Relaxed point defects in Ba2V2O7 (P-1)

Each is one defect in a periodic cell, named by the atoms that it adds and removes. Nearby atoms may have rearranged, and its site needn't be the most stable one. Unless it was free, the lattice is the bulk crystal's, which may come from another functional.

Pb in place of one V atom (Ba16O56PbV15, charge -1), loosely relaxed in r2SCAN:
88
Lattice="7.2898 -7.3438 -0.0011 7.382 7.3437 -0.0109 0.5724 2.1852 13.3829" pbc="T T T"
O 5.159 0.574 0.306
O 12.463 0.569 0.333
O 7.311 -2.287 0.569
O 2.955 2.443 0.619
O 10.257 2.425 0.615
O 7.372 5.049 0.576
V 8.532 -1.217 1.07
V 8.595 6.121 1.079
V 4.214 1.668 1.408
V 11.522 1.672 1.421
Ba 4.998 -1.779 1.932
Ba 12.333 -1.785 1.901
O 0.49 -0.022 2.015
O 7.813 -0.026 2.018
Ba 8.026 -4.568 2.097
O 9.564 -2.131 2.061
Ba 8.058 2.779 2.101
O 9.608 5.212 2.094
O 5.179 -4.55 2.198
O 5.248 2.791 2.182
O 3.59 0.669 2.625
O 10.89 0.687 2.646
O 6.759 -2.647 3.992
O 6.834 4.705 4.019
O 9.662 3.422 4.433
O 7.591 -5.803 4.545
O 9.657 -3.987 4.456
Ba 9.179 -1.041 4.533
O 11.972 -1.117 4.582
O 7.599 1.634 4.625
Ba 9.227 6.268 4.571
O 4.63 -1.105 4.655
Ba 12.296 1.742 4.782
Ba 4.885 1.773 4.791
V 5.846 -2.095 5.322
V 5.884 5.272 5.314
V 8.769 -5 5.482
V 8.83 2.416 5.492
O 9.94 1.219 5.939
O 2.574 1.136 6.009
O 5.185 -3.369 6.182
O 5.255 3.99 6.201
O 6.956 -1.116 6.379
O 6.975 6.282 6.36
O 8.098 -4.13 6.866
O 10.047 -1.39 6.949
O 8.293 3.271 7.012
O 9.952 5.599 7.158
O 5.357 1.057 7.336
O 12.692 1.093 7.383
V 6.397 -0.186 7.84
V 6.44 7.174 7.86
V 9.373 4.305 8.048
Pb 9.482 -2.932 8.052
Ba 3.02 0.465 8.616
Ba 10.319 0.598 8.56
O 7.626 0.561 8.735
O 10.635 3.384 8.727
O 7.687 7.889 8.75
Ba 6.052 -4.014 8.808
Ba 6.058 3.26 8.807
O 5.489 -1.146 8.882
O 3.438 3.088 8.935
O 5.562 6.193 8.907
O 8.436 4.832 9.368
O 8.221 -2.603 9.638
O 4.477 1.375 10.815
O 11.673 1.533 10.751
O 10.03 -0.611 11.146
Ba 7.171 -0.64 11.24
O 10.062 6.699 11.195
O 5.608 -3.065 11.318
O 7.467 2.216 11.319
O 5.689 4.298 11.285
Ba 7.228 6.734 11.259
O 14.74 2.147 11.399
Ba 2.876 3.904 11.48
Ba 10.239 3.954 11.458
V 11.045 0.504 11.941
V 3.752 0.428 12.004
V 6.642 -3.975 12.312
V 6.715 3.378 12.273
O 7.856 -2.915 12.848
O 4.956 -0.389 12.84
O 12.303 -0.263 12.75
O 7.919 4.457 12.801
O 10.079 1.584 13.042
O 2.796 1.556 13.075

Pb in place of one V atom (Ba16O56PbV15, charge +1), loosely relaxed in r2SCAN:
88
Lattice="7.2898 -7.3438 -0.0011 7.382 7.3437 -0.0109 0.5724 2.1852 13.3829" pbc="T T T"
O 12.579 0.562 0.248
O 5.198 0.581 0.352
O 7.26 -2.248 0.561
O 10.341 2.374 0.639
O 7.306 5.127 0.594
O 3.009 2.451 0.723
V 8.502 -1.212 1.073
V 8.552 6.168 1.112
V 11.622 1.6 1.393
V 4.26 1.639 1.498
Ba 4.901 -1.861 1.893
Ba 12.236 -1.876 1.886
O 7.845 0.008 2.03
Ba 8.001 -4.56 2.063
O 9.49 -2.161 2.085
O 0.496 0.012 2.096
Ba 8.113 2.806 2.078
O 9.537 5.198 2.099
O 5.246 -4.607 2.19
O 5.302 2.737 2.288
O 11.026 0.577 2.613
O 3.628 0.627 2.695
O 6.804 -2.543 3.904
O 6.69 4.665 4.068
Ba 9.018 -0.894 4.422
O 9.814 3.412 4.499
O 7.614 -5.703 4.621
O 4.47 -1.332 4.553
O 7.718 1.695 4.571
Ba 9.177 6.202 4.582
O 11.806 -1.213 4.758
Ba 12.289 1.763 4.783
Ba 5.104 1.432 4.862
O 9.693 -3.686 5.053
V 5.846 -2.069 5.237
V 5.772 5.201 5.364
V 8.917 2.428 5.521
V 8.807 -5.093 5.652
O 2.679 1.029 5.889
O 9.949 1.161 5.987
O 6.737 -0.771 6.088
O 5.465 -3.401 6.196
O 5.09 3.878 6.316
O 6.862 6.229 6.337
O 8.309 3.292 6.998
Pb 10.323 -3.244 7.241
O 9.138 -1.501 7.236
O 9.918 5.646 7.217
O 8.373 -4.63 7.259
O 12.623 1.09 7.386
O 5.294 0.955 7.488
V 6.242 7.079 7.846
V 6.482 -0.231 7.902
V 9.391 4.306 8.075
O 8.096 -1.725 8.216
Ba 2.872 0.522 8.624
Ba 10.217 0.601 8.623
Ba 6.141 -4.025 8.717
O 10.687 3.387 8.691
O 5.175 6.058 8.67
O 7.545 0.765 8.811
O 7.485 7.627 8.838
O 5.668 -1.238 8.971
Ba 6.211 3.091 8.969
O 3.488 3.238 8.986
O 8.465 4.753 9.429
O 4.406 1.46 10.812
O 11.647 1.489 10.755
O 9.933 -0.612 11.143
O 7.494 -5.104 11.249
O 5.73 -3.039 11.244
O 9.994 6.775 11.177
Ba 7.108 -0.517 11.312
O 5.791 4.321 11.347
O 7.505 2.207 11.414
Ba 7.222 6.742 11.351
Ba 10.347 4.003 11.463
Ba 3.086 4.012 11.561
V 10.994 0.478 11.94
V 3.682 0.493 11.994
V 6.755 -3.955 12.234
V 6.795 3.399 12.363
O 7.963 -2.866 12.748
O 12.227 -0.343 12.732
O 4.879 -0.38 12.78
O 8.017 4.466 12.861
O 2.776 1.604 13.119
O 10.096 1.571 13.073

Pb in place of one V atom (Ba16O56PbV15, charge +3), loosely relaxed in r2SCAN:
88
Lattice="7.2898 -7.3438 -0.0011 7.382 7.3437 -0.0109 0.5724 2.1852 13.3829" pbc="T T T"
O 12.568 0.55 0.289
O 5.149 0.64 0.358
O 7.249 -2.247 0.568
O 7.263 5.195 0.618
O 10.372 2.414 0.65
O 3.028 2.522 0.831
V 8.474 -1.177 1.062
V 8.517 6.244 1.112
V 11.626 1.616 1.42
V 4.272 1.665 1.571
Ba 12.152 -1.892 1.797
Ba 4.917 -1.856 1.909
O 7.787 0.051 1.982
O 9.563 5.271 2.02
Ba 8.001 -4.507 2.082
O 9.454 -2.095 2.11
Ba 8.137 2.865 2.068
O 5.263 -4.597 2.213
O 0.516 0.073 2.155
O 5.319 2.742 2.377
O 11.019 0.604 2.647
O 3.659 0.625 2.763
O 6.879 4.788 3.867
O 6.876 -2.556 3.989
Ba 9.03 -0.757 4.413
Ba 1.917 -1.004 4.499
O 9.739 3.601 4.475
O 4.549 -1.375 4.637
O 7.745 1.752 4.576
O 7.747 -5.545 4.708
O 11.911 -1.312 4.742
Ba 12.371 1.749 4.754
Ba 5.175 1.372 4.872
V 6.007 5.201 5.206
O 9.726 -3.576 5.276
V 5.909 -2.131 5.317
V 8.941 2.542 5.494
V 8.879 -4.976 5.795
O 10.053 1.339 5.9
O 2.722 1.148 5.979
O 6.77 -0.811 6.238
O 5.378 3.82 6.177
O 6.99 6.305 6.214
O 5.558 -3.485 6.255
Pb 10.915 -2.589 6.978
O 9.525 -1.22 7.045
O 8.31 3.25 7.064
O 9.868 5.679 7.181
O 12.562 0.916 7.369
O 8.23 -4.836 7.556
O 5.15 1.013 7.607
V 6.234 6.943 7.759
V 6.281 -0.23 7.898
V 9.351 4.359 8.073
O 8.781 -3.711 8.347
O 5.193 5.688 8.393
Ba 10.071 0.781 8.565
O 2.865 3.4 8.603
Ba 2.755 0.446 8.686
O 10.643 3.461 8.723
O 7.488 0.527 8.834
O 5.577 -1.384 8.879
Ba 13.267 3.159 8.892
O 7.357 7.489 8.851
Ba 6.275 3.019 9.051
O 8.422 4.815 9.421
O 11.612 1.514 10.696
O 4.198 1.662 10.721
O 9.855 -0.563 11.045
O 14.75 2.217 11.228
O 9.975 6.839 11.22
O 5.693 -3.004 11.336
O 5.804 4.332 11.326
Ba 7.069 -0.563 11.381
O 7.464 2.201 11.419
Ba 7.217 6.757 11.441
Ba 10.318 4.059 11.505
Ba 3.123 4.145 11.67
V 10.927 0.499 11.869
V 3.607 0.656 11.971
V 6.733 -3.962 12.275
V 6.776 3.409 12.377
O 12.123 -0.392 12.642
O 4.871 -0.121 12.746
O 7.976 -2.898 12.763
O 7.997 4.476 12.872
O 10.074 1.575 13.042
O 2.669 1.733 13.085

Pb in place of one V atom (Ba16O56PbV15, charge +2, atomic moments summing to 0.9 μB), loosely relaxed in r2SCAN:
88
Lattice="7.2898 -7.3438 -0.0011 7.382 7.3437 -0.0109 0.5724 2.1852 13.3829" pbc="T T T"
O 12.593 0.518 0.239
O 5.182 0.587 0.363
O 7.249 -2.262 0.557
O 10.362 2.35 0.641
O 7.303 5.135 0.624
O 3.039 2.481 0.766
V 8.492 -1.22 1.06
V 8.55 6.186 1.128
V 11.644 1.57 1.382
V 4.273 1.641 1.535
Ba 12.198 -1.913 1.822
Ba 4.903 -1.873 1.893
Ba 8.005 -4.564 2.048
O 7.841 0.007 2.01
O 9.471 -2.163 2.088
O 0.512 0.031 2.127
Ba 8.144 2.826 2.092
O 9.558 5.224 2.094
O 5.269 -4.624 2.162
O 5.322 2.723 2.337
O 11.052 0.562 2.616
O 3.634 0.624 2.729
O 6.825 -2.553 3.932
O 6.813 4.745 3.939
Ba 9.04 -0.863 4.394
O 9.836 3.457 4.519
O 7.705 -5.498 4.637
O 4.495 -1.35 4.574
O 7.752 1.715 4.58
Ba 9.239 6.333 4.551
O 11.832 -1.318 4.692
Ba 12.362 1.774 4.728
Ba 5.155 1.379 4.871
V 5.887 5.198 5.244
V 5.86 -2.096 5.259
O 9.725 -3.441 5.415
V 8.969 2.434 5.52
V 8.818 -4.969 5.801
O 2.725 1.166 5.936
O 10.012 1.152 5.934
O 6.727 -0.781 6.148
O 5.478 -3.422 6.216
O 5.344 3.817 6.216
O 6.882 6.343 6.217
O 8.387 3.212 7.063
O 9.841 5.718 7.236
O 9.102 -1.523 7.301
O 12.57 1.101 7.33
Pb 3.462 4.297 7.271
O 8.235 -4.811 7.376
O 5.194 0.945 7.58
V 13.375 -0.322 7.702
V 6.348 -0.266 7.903
V 9.39 4.35 8.092
O 8.155 -1.811 8.214
O 12.12 -1.43 8.213
Ba 2.685 0.634 8.647
Ba 10.14 0.788 8.592
O 10.712 3.47 8.719
Ba 6.055 -4.124 8.793
O 7.516 0.599 8.832
O 5.617 -1.363 8.927
O 7.203 7.409 8.871
O 3.532 3.291 8.981
Ba 6.279 2.984 9.052
O 8.439 4.733 9.446
O 11.627 1.501 10.707
O 4.353 1.498 10.799
O 9.893 -0.588 11.05
O 7.471 -5.148 11.209
O 9.964 6.793 11.172
O 5.743 -3.055 11.278
O 5.826 4.311 11.344
Ba 7.073 -0.57 11.356
O 7.491 2.168 11.441
Ba 7.245 6.716 11.436
Ba 10.366 4.042 11.481
Ba 3.132 4.047 11.589
V 10.956 0.476 11.88
V 3.644 0.521 11.985
V 6.776 -3.999 12.232
V 6.801 3.38 12.385
O 7.992 -2.917 12.738
O 12.168 -0.387 12.658
O 4.843 -0.347 12.773
O 8.027 4.44 12.884
O 10.087 1.547 13.05
O 2.737 1.628 13.11

Pb in place of one V atom (Ba16O56PbV15, atomic moments summing to 0.8 μB), loosely relaxed in r2SCAN:
88
Lattice="7.2898 -7.3438 -0.0011 7.382 7.3437 -0.0109 0.5724 2.1852 13.3829" pbc="T T T"
O 5.147 0.615 0.258
O 12.503 0.625 0.29
O 7.129 -2.296 0.541
O 7.368 5.123 0.539
O 2.942 2.448 0.636
O 10.281 2.509 0.569
V 8.571 6.195 1.08
Pb 8.647 -1.104 1.171
V 4.218 1.68 1.407
V 11.487 1.668 1.371
Ba 4.924 -1.821 1.903
Ba 12.358 -1.761 1.921
O 0.452 0.02 2.045
Ba 8.017 -4.54 2.137
O 7.305 0.205 2.15
Ba 8.058 2.892 2.075
O 9.563 5.247 2.086
O 5.123 -4.605 2.238
O 5.244 2.808 2.183
O 9.773 -2.266 2.357
O 10.746 0.632 2.51
O 3.605 0.658 2.614
O 6.828 -2.629 3.994
O 6.872 4.714 3.994
O 9.691 -4.089 4.535
O 9.726 3.301 4.451
O 4.62 -1.173 4.644
O 7.597 1.597 4.568
Ba 9.258 6.196 4.589
O 7.542 -5.764 4.672
O 12.008 -1.108 4.658
Ba 9.287 -1.309 4.77
Ba 4.906 1.7 4.768
Ba 12.213 1.711 4.758
V 5.875 -2.112 5.306
V 5.938 5.243 5.317
V 8.832 2.312 5.479
V 8.791 -5.061 5.569
O 2.563 1.036 6.024
O 9.884 1.065 5.967
O 5.288 -3.426 6.169
O 5.302 3.946 6.166
O 6.959 -1.106 6.371
O 7.043 6.222 6.372
O 8.272 -4.12 7.043
O 8.3 3.223 6.964
O 10.036 5.521 7.145
O 10.005 -1.838 7.271
O 12.675 1.03 7.335
O 5.342 1.052 7.369
V 6.401 -0.192 7.845
V 6.459 7.151 7.83
V 9.399 4.236 8.01
V 9.357 -3.136 8.12
Ba 3.012 0.4 8.594
Ba 10.341 0.434 8.574
O 7.643 0.545 8.724
O 10.628 3.286 8.714
O 7.681 7.917 8.72
Ba 6.016 -4.085 8.787
O 3.297 3.251 8.794
Ba 6.057 3.29 8.783
O 5.521 -1.171 8.894
O 5.59 6.159 8.87
O 8.47 4.812 9.314
O 8.416 -2.581 9.418
O 11.869 1.412 10.622
O 4.354 1.508 10.752
O 10.004 -0.529 11.176
Ba 7.189 6.805 11.25
O 9.99 6.798 11.162
O 5.665 -3.023 11.258
Ba 7.157 -0.545 11.29
O 7.424 2.247 11.288
O 5.698 4.358 11.252
O 7.453 -5.095 11.367
Ba 10.284 4.071 11.401
Ba 2.934 4.011 11.501
V 11.124 0.559 11.882
V 3.677 0.54 11.961
V 6.716 3.431 12.247
V 6.69 -3.911 12.283
O 4.894 -0.298 12.744
O 7.884 -2.824 12.816
O 12.284 -0.259 12.78
O 7.947 4.483 12.777
O 10.27 1.795 12.88
O 2.775 1.648 13.087
